Relaxed crystal structures

Sr3PN (Pm-3m), relaxed in r2SCAN+rVV10:
{"group": "Pm-3m", "cell": {"a": 5.03}, "sites": [["Sr", "3c", 0, 0.5, 0.5], ["P", "1a", 0, 0, 0], ["N", "1b", 0.5, 0.5, 0.5]]}

PNS (I212121), relaxed in r2SCAN+rVV10:
{"group": "I2_12_12_1", "cell": {"a": 5.346, "b": 4.744, "c": 7.953}, "sites": [["P", "4c", 0, 0.25, 0.1494], ["N", "4a", 0.8681, 0, 0.25], ["S", "4b", 0.25, 0.0213, 0]]}

PNS2 (C2), relaxed in r2SCAN+rVV10:
{"group": "C2", "cell": {"a": 10.813, "b": 4.497, "c": 7.189, "beta": 120.04}, "sites": [["P", "4c", 0.8339, 0.25, 0.1126], ["N", "4c", 0.7858, 0.5072, 0.9388], ["S", "4c", 0.027, 0.0554, 0.1591], ["S", "4c", 0.8893, 0.422, 0.4226]]}

PNS2 (C2221), relaxed in r2SCAN+rVV10:
{"group": "C222_1", "cell": {"a": 4.47, "b": 13.648, "c": 4.943}, "sites": [["N", "4a", 0.8641, 0, 0], ["P", "4b", 0, 0.9434, 0.25], ["S", "8c", 0.3422, 0.8478, 0.1024]]}

K4PN3 (R3), relaxed in r2SCAN+rVV10:
{"group": "R3", "cell": {"a": 6.807, "c": 11.849}, "sites": [["P", "3a", 0, 0, 0], ["N", "9b", 0.2468, 0.2216, -0.0015], ["K", "3a", 0, 0, 0.7519], ["K", "9b", 0.687, 0.7668, 0.211]]}

TlPN2 (I-42d), relaxed in r2SCAN+rVV10:
{"group": "I-42d", "cell": {"a": 5.277, "c": 7.41}, "sites": [["P", "4a", 0, 0, 0], ["Tl", "4b", 0, 0, 0.5], ["N", "8d", 0.0457, 0.25, 0.125]]}

TlPN2 (R32), relaxed in r2SCAN+rVV10:
{"group": "R32", "cell": {"a": 5.222, "c": 13.039}, "sites": [["Tl", "6c", 0, 0, 0.3727], ["P", "6c", 0, 0, 0.1249], ["N", "3a", 0, 0, 0], ["N", "9e", 0.4389, 0, 0.5]]}

P3NS3 (R3), relaxed in r2SCAN+rVV10:
{"group": "R3", "cell": {"a": 8.961, "c": 6.174}, "sites": [["N", "3a", 0, 0, 0], ["P", "9b", 0.2191, 0.1499, -0.014], ["S", "9b", 0.2855, 0.154, 0.3284]]}

PNS2 (P1), relaxed in r2SCAN+rVV10:
{"group": "P1", "cell": {"a": 5.764, "b": 4.909, "c": 7.238, "alpha": 73.58, "beta": 116.74, "gamma": 73.74}, "sites": [["P", "1a", 0.6678, 0.4161, 0.1126], ["P", "1a", 0.332, 0.093, 0.8986], ["N", "1a", 0.4758, 0.7702, 0.8932], ["N", "1a", 0.5491, 0.1699, 0.0768], ["S", "1a", 0.1159, 0.195, 0.2298], ["S", "1a", 1.0392, 0.0269, 0.9875], ["S", "1a", 0.7168, 0.3968, 0.4254], ["S", "1a", 0.0629, 0.5008, 0.5617]]}

SnP2N4 (Cm), relaxed in r2SCAN+rVV10:
{"group": "Cm", "cell": {"a": 8.264, "b": 5.198, "c": 4.8, "beta": 122.38}, "sites": [["Sn", "2a", 0, 0, 0], ["P", "2a", 0.2519, 0, 0.7031], ["P", "2a", 0.5022, 0, 0.4489], ["N", "2a", 0.2963, 0, 0.0783], ["N", "2a", 0.4569, 0, 0.7367], ["N", "4b", 0.1168, 0.2387, 0.4698]]}

PbP2N4 (Cm), relaxed in r2SCAN+rVV10:
{"group": "Cm", "cell": {"a": 8.492, "b": 5.209, "c": 4.872, "beta": 123.56}, "sites": [["Pb", "2a", 0.985, 0, 0.005], ["P", "2a", 0.2459, 0, 0.7423], ["P", "2a", 0.4963, 0, 0.4921], ["N", "2a", 0.2995, 0, 0.1194], ["N", "2a", 0.4445, 0, 0.7669], ["N", "4b", 0.1157, 0.2439, 0.5289]]}

P3NSe3 (R3), relaxed in r2SCAN+rVV10:
{"group": "R3", "cell": {"a": 9.124, "c": 6.552}, "sites": [["N", "3a", 0, 0, 0], ["P", "9b", 0.2166, 0.1442, 0.9987], ["Se", "9b", 0.2759, 0.1439, 0.347]]}
